Relaxed crystal structures

Ca2Ir2Ge (C2/c), no spin, relaxed in r2SCAN:
{"group": "C2/c", "cell": {"a": 9.731, "b": 5.773, "c": 7.541, "beta": 101.5}, "sites": [["Ca", "8f", 0.3541, 0.1376, 0.3585], ["Ir", "8f", 0.1369, 0.149, 0.0103], ["Ge", "4e", 0, 0.0815, 0.25]]}

Mg2Ir2Si (C2/c), no spin, relaxed in r2SCAN:
{"group": "C2/c", "cell": {"a": 9.548, "b": 5.254, "c": 6.981, "beta": 101.41}, "sites": [["Mg", "8f", 0.3554, 0.1342, 0.3559], ["Ir", "8f", 0.133, 0.1447, 0.0113], ["Si", "4e", 0, 0.0832, 0.25]]}

LiMgIr2As (Cc), relaxed in r2SCAN:
{"group": "Cc", "cell": {"a": 9.376, "b": 5.205, "c": 7.299, "beta": 101.23}, "sites": [["Mg", "4a", 0.3525, 0.1315, 0.351], ["Li", "4a", 0.6544, 0.8604, 0.6537], ["Ir", "4a", 0.1384, 0.1577, 0.0131], ["Ir", "4a", 0.8728, 0.8534, 0.9963], ["As", "4a", 0.0093, 0.0874, 0.2564]]}

Mg4Ir4BP (C2), no spin, relaxed in r2SCAN:
{"group": "C2", "cell": {"a": 9.474, "b": 5.305, "c": 6.473, "beta": 99.83}, "sites": [["Mg", "4c", 0.3525, 0.13, 0.1106], ["Mg", "4c", 0.6356, 0.8838, 0.3834], ["Ir", "4c", 0.1299, 0.1383, 0.7481], ["Ir", "4c", 0.87, 0.8712, 0.7186], ["P", "2a", 0, 0.0602, 0], ["B", "2b", 0, 0.9375, 0.5]]}

Mg4Ir4SiC (C2), no spin, relaxed in r2SCAN:
{"group": "C2", "cell": {"a": 9.433, "b": 5.328, "c": 6.482, "beta": 99.77}, "sites": [["Mg", "4c", 0.347, 0.13, 0.1015], ["Mg", "4c", 0.6323, 0.8911, 0.3724], ["Ir", "4c", 0.1312, 0.1411, 0.7322], ["Ir", "4c", 0.8718, 0.8777, 0.7015], ["Si", "2a", 0, 0.0682, 0], ["C", "2b", 0, 0.9581, 0.5]]}

Mg4Ir4GaP (C2), relaxed in r2SCAN:
{"group": "C2", "cell": {"a": 9.544, "b": 5.246, "c": 7.065, "beta": 102.38}, "sites": [["Mg", "4c", 0.3553, 0.132, 0.1061], ["Mg", "4c", 0.6462, 0.8581, 0.3987], ["Ir", "4c", 0.1273, 0.1465, 0.7756], ["Ir", "4c", 0.8616, 0.8506, 0.7518], ["P", "2a", 0, 0.0682, 0], ["Ga", "2b", 0, 0.8786, 0.5]]}
